Relaxed structures: R32 Ni3S2(10-11) on Fm-3m YN(100)

4 cells of Ni3S2(10-11) on 5 of YN(100), with [01-1-1] along [01-3]; the film is strained by −3.5% and −4.4% in the plane and +4.3% along its normal. The learned potential PET-MAD placed the film on the substrate, for up to three pairs of terminations. DFT then relaxed up to 6 Å on each side of the interface, with the rest of the substrate held and the rest of the film rigid, and the same atoms of each slab alone.

The interface (50 N, 36 Ni, 24 S and 50 Y atoms), relaxed in r2SCAN+rVV10:
160
Lattice="3.4554 6.9108 0 -6.9108 3.4554 0 0 0 50.4" pbc="T T F"
Y -1.728 1.726 7.626
Y -5.183 5.181 7.626
Y -1.728 5.181 7.626
Y 1.728 5.181 7.626
Y -1.728 8.636 7.626
N -3.46 3.452 7.663
N -0.005 3.452 7.663
N -3.46 6.907 7.663
N -0.005 6.907 7.663
N 3.451 6.907 7.663
N -1.733 1.727 9.99
Y -6.907 3.456 10.007
Y -3.452 3.456 10.007
Y 0.003 3.456 10.007
N -5.188 5.182 9.99
N -1.733 5.182 9.99
N 1.723 5.182 9.99
Y -3.452 6.911 10.007
Y 0.003 6.911 10.007
N -1.733 8.638 9.99
N 0 0 12.46
Y -1.728 1.728 12.46
N -3.455 3.455 12.46
N 0 3.455 12.46
Y -5.183 5.183 12.46
Y -1.728 5.183 12.46
Y 1.728 5.183 12.46
N -3.455 6.911 12.46
N 0 6.911 12.46
Y -1.728 8.639 12.46
Y 0 0 14.904
N -1.728 1.728 14.904
Y -3.455 3.455 14.904
Y 0 3.455 14.904
N -5.183 5.183 14.904
N -1.728 5.183 14.904
N 1.728 5.183 14.904
Y -3.455 6.911 14.904
Y 0 6.911 14.904
N -1.728 8.639 14.904
N 0 0 17.347
Y -1.728 1.728 17.347
N -3.455 3.455 17.347
N 0 3.455 17.347
Y -5.183 5.183 17.347
Y -1.728 5.183 17.347
Y 1.728 5.183 17.347
N -3.455 6.911 17.347
N 0 6.911 17.347
Y -1.728 8.639 17.347
Y 0 0 19.79
N -1.728 1.728 19.79
Y -3.455 3.455 19.79
Y 0 3.455 19.79
N -5.183 5.183 19.79
N -1.728 5.183 19.79
N 1.728 5.183 19.79
Y -3.455 6.911 19.79
Y 0 6.911 19.79
N -1.728 8.639 19.79
N 0 0 22.234
Y -1.728 1.728 22.234
N -3.455 3.455 22.234
N 0 3.455 22.234
Y -5.183 5.183 22.234
Y -1.728 5.183 22.234
Y 1.728 5.183 22.234
N -3.455 6.911 22.234
N 0 6.911 22.234
Y -1.728 8.639 22.234
Y 0 0 24.677
N -1.728 1.728 24.677
Y -3.455 3.455 24.677
Y 0 3.455 24.677
N -5.183 5.183 24.677
N -1.728 5.183 24.677
N 1.728 5.183 24.677
Y -3.455 6.911 24.677
Y 0 6.911 24.677
N -1.728 8.639 24.677
Y -1.724 1.714 27.105
N -3.476 3.442 27.138
N 0.024 3.46 27.117
Y -5.192 5.174 27.113
Y -1.714 5.181 27.092
Y 1.726 5.191 27.132
N -3.463 6.919 27.111
N -0.005 6.912 27.148
Y -1.733 8.645 27.135
N -3.446 10.36 27.153
N -1.742 1.764 29.379
N -1.712 5.144 29.377
Y -3.357 3.422 29.517
Y -0.036 3.483 29.537
N -5.184 5.189 29.467
N 1.735 5.211 29.52
Y -3.453 6.871 29.463
Y -0.02 0.052 29.6
Y -0.035 6.904 29.569
N -1.778 8.566 29.556
Ni -4.81 5.121 31.322
Ni 1.746 5.494 31.466
Ni -2.17 8.265 31.519
S -4.78 3.137 32.236
S -3.146 6.262 32.227
S 1.792 7.617 32.221
S 0.069 4.32 32.316
Ni -0.026 2.13 32.378
Ni -3.388 1.699 33.164
Ni -5.039 6.907 33.218
Ni -3.363 10.19 33.168
Ni -1.617 5.179 33.34
Ni -2.883 6.935 34.345
Ni -1.242 1.617 34.404
Ni -4.652 3.417 34.386
S -2.472 3.431 34.371
Ni 0.547 5.148 34.376
S -5.948 5.177 34.388
S -0.711 6.939 34.381
S -4.195 8.625 34.435
Ni 0.148 2.126 36.418
Ni -3.286 3.849 36.411
S 0.137 4.298 36.436
Ni 1.878 5.581 36.436
S -3.31 6.029 36.431
Ni -1.56 7.309 36.413
S -1.591 0.837 36.451
S -5.04 2.571 36.457
Ni -3.288 1.673 37.494
Ni -6.744 3.401 37.494
Ni -1.56 5.129 37.494
Ni -5.016 6.856 37.494
Ni -1.128 1.702 38.563
Ni -4.583 3.43 38.563
S -2.413 3.447 38.555
S -5.869 5.175 38.555
Ni 0.6 5.158 38.563
Ni -2.856 6.885 38.563
S -0.685 6.903 38.555
S -4.141 8.63 38.555
S -1.524 0.871 40.611
Ni 0.255 2.147 40.575
S -4.979 2.598 40.611
Ni -3.2 3.874 40.575
S 0.204 4.326 40.611
Ni 1.983 5.602 40.575
S -3.251 6.054 40.611
Ni -1.473 7.33 40.575
Ni -3.245 1.701 41.7
Ni -6.701 3.428 41.7
Ni -1.517 5.156 41.7
Ni -4.973 6.884 41.7
Ni -1.066 1.825 42.627
Ni -4.521 3.553 42.627
Ni 0.662 5.281 42.627
Ni -2.793 7.009 42.627
S -2.404 3.474 42.794
S -5.86 5.202 42.794
S -0.677 6.929 42.794
S -4.132 8.657 42.794

The strained slab of R32 Ni3S2(10-11) alone (36 Ni and 24 S atoms), relaxed in r2SCAN+rVV10:
60
Lattice="3.4554 6.9108 0 -6.9108 3.4554 0 0 0 24" pbc="T T F"
S -1.583 0.87 6.704
S -5.037 2.598 6.707
S 0.145 4.325 6.703
S -3.31 6.053 6.706
Ni 0.059 2.201 6.868
Ni -3.394 3.928 6.868
Ni 1.787 5.656 6.869
Ni -1.667 7.384 6.868
Ni -3.301 1.68 7.8
Ni -6.758 3.409 7.801
Ni -1.573 5.136 7.8
Ni -5.03 6.864 7.801
Ni -1.182 1.67 8.923
Ni -4.637 3.397 8.921
S -2.446 3.443 8.882
Ni 0.546 5.125 8.923
S -5.902 5.171 8.881
Ni -2.91 6.853 8.922
S -0.719 6.898 8.882
S -4.174 8.626 8.881
Ni 0.178 2.123 10.929
Ni -3.278 3.851 10.928
Ni 1.905 5.579 10.929
Ni -1.55 7.307 10.929
S -1.568 0.839 10.952
S -5.023 2.567 10.951
S 0.16 4.295 10.952
S -3.296 6.023 10.951
Ni -3.264 1.671 12.006
Ni -6.72 3.399 12.006
Ni -1.536 5.127 12.006
Ni -4.992 6.854 12.006
Ni -1.104 1.7 13.074
Ni -4.559 3.428 13.074
S -2.389 3.445 13.067
S -5.845 5.173 13.067
Ni 0.624 5.155 13.074
Ni -2.832 6.883 13.074
S -0.661 6.9 13.067
S -4.117 8.628 13.067
S -1.5 0.868 15.122
Ni 0.279 2.144 15.086
S -4.955 2.596 15.122
Ni -3.176 3.872 15.086
S 0.228 4.324 15.122
Ni 2.007 5.6 15.086
S -3.228 6.051 15.122
Ni -1.449 7.327 15.086
Ni -3.221 1.698 16.211
Ni -6.677 3.426 16.211
Ni -1.494 5.154 16.211
Ni -4.949 6.882 16.211
Ni -1.042 1.823 17.138
Ni -4.497 3.551 17.138
Ni 0.686 5.279 17.138
Ni -2.77 7.006 17.138
S -2.38 3.472 17.305
S -5.836 5.2 17.305
S -0.653 6.927 17.305
S -4.108 8.655 17.305
